Relaxed crystal structures

PdAg3 (I4/mmm), relaxed in r2SCAN:
{"group": "I4/mmm", "cell": {"a": 4.077, "c": 15.958}, "sites": [["Pd", "4e", 0, 0, 0.125], ["Ag", "4c", 0, 0.5, 0], ["Ag", "4d", 0, 0.5, 0.25], ["Ag", "4e", 0, 0, 0.3747]]}

Pd2AgCd (I4/mmm), relaxed in r2SCAN:
{"group": "I4/mmm", "cell": {"a": 4.24, "c": 14.643}, "sites": [["Cd", "4e", 0, 0, 0.1254], ["Pd", "4c", 0, 0.5, 0], ["Pd", "4d", 0, 0.5, 0.25], ["Ag", "4e", 0, 0, 0.3752]]}

Pd2AgCd (I4/mmm), relaxed in PBEsol:
{"group": "I4/mmm", "cell": {"a": 4.189, "c": 14.577}, "sites": [["Cd", "4e", 0, 0, 0.1253], ["Pd", "4c", 0, 0.5, 0], ["Pd", "4d", 0, 0.5, 0.25], ["Ag", "4e", 0, 0, 0.3751]]}

Pd2PtIn (I4/mmm), relaxed in r2SCAN:
{"group": "I4/mmm", "cell": {"a": 4.065, "c": 15.546}, "sites": [["In", "4e", 0, 0, 0.1235], ["Pd", "4c", 0, 0.5, 0], ["Pt", "4d", 0, 0.5, 0.25], ["Pd", "4e", 0, 0, 0.3739]]}

Pd2AgHg (I4/mmm), relaxed in r2SCAN:
{"group": "I4/mmm", "cell": {"a": 4.284, "c": 14.584}, "sites": [["Hg", "4e", 0, 0, 0.1258], ["Pd", "4c", 0, 0.5, 0], ["Pd", "4d", 0, 0.5, 0.25], ["Ag", "4e", 0, 0, 0.3755]]}

PdPtAgHg (I4/mmm), relaxed in r2SCAN:
{"group": "I4/mmm", "cell": {"a": 4.168, "c": 15.414}, "sites": [["Hg", "4e", 0, 0, 0.1235], ["Pd", "4c", 0, 0.5, 0], ["Pt", "4d", 0, 0.5, 0.25], ["Ag", "4e", 0, 0, 0.3757]]}

Pd2HgCd (I4/mmm), relaxed in r2SCAN:
{"group": "I4/mmm", "cell": {"a": 4.281, "c": 15.003}, "sites": [["Hg", "4e", 0, 0, 0.1251], ["Pd", "4c", 0, 0.5, 0], ["Pd", "4d", 0, 0.5, 0.25], ["Cd", "4e", 0, 0, 0.3752]]}

Pd3Cd (I4/mmm), relaxed in r2SCAN:
{"group": "I4/mmm", "cell": {"a": 3.961, "c": 16.167}, "sites": [["Cd", "4e", 0, 0, 0.1244], ["Pd", "4c", 0, 0.5, 0], ["Pd", "4d", 0, 0.5, 0.25], ["Pd", "4e", 0, 0, 0.3742]]}

Pd3In (I4/mmm), relaxed in BEEF-vdW:
{"group": "I4/mmm", "cell": {"a": 4.163, "c": 15.615}, "sites": [["In", "4e", 0, 0, 0.1252], ["Pd", "4c", 0, 0.5, 0], ["Pd", "4d", 0, 0.5, 0.25], ["Pd", "4e", 0, 0, 0.374]]}
